Relaxed crystal structures

BaPdSi (P213), relaxed in r2SCAN+rVV10:
{"group": "P2_13", "cell": {"a": 6.671}, "sites": [["Ba", "4a", 0.1367, 0.1367, 0.1367], ["Pd", "4a", 0.4055, 0.4055, 0.4055], ["Si", "4a", 0.8446, 0.8446, 0.8446]]}

BaPdPb (P213), relaxed in r2SCAN+rVV10:
{"group": "P2_13", "cell": {"a": 7.227}, "sites": [["Ba", "4a", 0.1561, 0.1561, 0.1561], ["Pd", "4a", 0.4255, 0.4255, 0.4255], ["Pb", "4a", 0.8321, 0.8321, 0.8321]]}

RbPdBi (P213), relaxed in r2SCAN+rVV10:
{"group": "P2_13", "cell": {"a": 7.345}, "sites": [["Rb", "4a", 0.1417, 0.1417, 0.1417], ["Pd", "4a", 0.4044, 0.4044, 0.4044], ["Bi", "4a", 0.8407, 0.8407, 0.8407]]}

PdSbTe (P213), relaxed in PBEsol:
{"group": "P2_13", "cell": {"a": 6.53}, "sites": [["Sb", "4a", 0.3715, 0.3715, 0.3715], ["Pd", "4a", 0.9971, 0.9971, 0.9971], ["Te", "4a", 0.6271, 0.6271, 0.6271]]}

PdSbPo (P213), relaxed in r2SCAN+rVV10:
{"group": "P2_13", "cell": {"a": 6.684}, "sites": [["Sb", "4a", 0.3728, 0.3728, 0.3728], ["Pd", "4a", 0.9886, 0.9886, 0.9886], ["Po", "4a", 0.6295, 0.6295, 0.6295]]}

PdAsPo (P213), relaxed in r2SCAN+rVV10:
{"group": "P2_13", "cell": {"a": 6.446}, "sites": [["As", "4a", 0.3798, 0.3798, 0.3798], ["Pd", "4a", 0.9778, 0.9778, 0.9778], ["Po", "4a", 0.6273, 0.6273, 0.6273]]}

BaPdBi (P213), relaxed in PBEsol:
{"group": "P2_13", "cell": {"a": 7.202}, "sites": [["Ba", "4a", 0.1396, 0.1396, 0.1396], ["Pd", "4a", 0.4283, 0.4283, 0.4283], ["Bi", "4a", 0.8274, 0.8274, 0.8274]]}

RaPdPb (P213), relaxed in r2SCAN+rVV10:
{"group": "P2_13", "cell": {"a": 7.322}, "sites": [["Ra", "4a", 0.1566, 0.1566, 0.1566], ["Pd", "4a", 0.4218, 0.4218, 0.4218], ["Pb", "4a", 0.8366, 0.8366, 0.8366]]}

PdSnPo (P213), relaxed in PBEsol:
{"group": "P2_13", "cell": {"a": 6.629}, "sites": [["Sn", "4a", 0.3713, 0.3713, 0.3713], ["Pd", "4a", 0.9916, 0.9916, 0.9916], ["Po", "4a", 0.6341, 0.6341, 0.6341]]}

PdSn (Pnma), relaxed in r2SCAN+rVV10:
{"group": "Pnma", "cell": {"a": 6.088, "b": 3.928, "c": 6.412}, "sites": [["Pd", "4c", 0.0099, 0.25, 0.1901], ["Sn", "4c", 0.191, 0.25, 0.5927]]}

PdSbPo (R3), relaxed in PBEsol:
{"group": "R3", "cell": {"a": 9.397, "c": 11.505}, "sites": [["Pd", "3a", 0, 0, 0.9886], ["Po", "3a", 0, 0, 0.3704], ["Sb", "3a", 0, 0, 0.6304], ["Pd", "9b", 0.1603, 0.3418, 0.3309], ["Sb", "9b", 0.6596, 0.5769, 0.2063], ["Po", "9b", 0.006, 0.7511, 0.1204]]}

PdSbPo (R3), relaxed in r2SCAN+rVV10:
{"group": "R3", "cell": {"a": 9.455, "c": 11.578}, "sites": [["Pd", "3a", 0, 0, 0.9886], ["Po", "3a", 0, 0, 0.3722], ["Sb", "3a", 0, 0, 0.6292], ["Pd", "9b", 0.16, 0.3428, 0.3316], ["Sb", "9b", 0.6617, 0.5776, 0.2062], ["Po", "9b", 0.0042, 0.7502, 0.1215]]}

PdSbPo (Pca21), relaxed in r2SCAN+rVV10:
{"group": "Pca2_1", "cell": {"a": 6.676, "b": 6.708, "c": 6.675}, "sites": [["Pd", "4a", 0.0107, 0.2352, 0.997], ["Sb", "4a", 0.6274, 0.8831, 0.6292], ["Po", "4a", 0.3717, 0.6252, 0.3729]]}
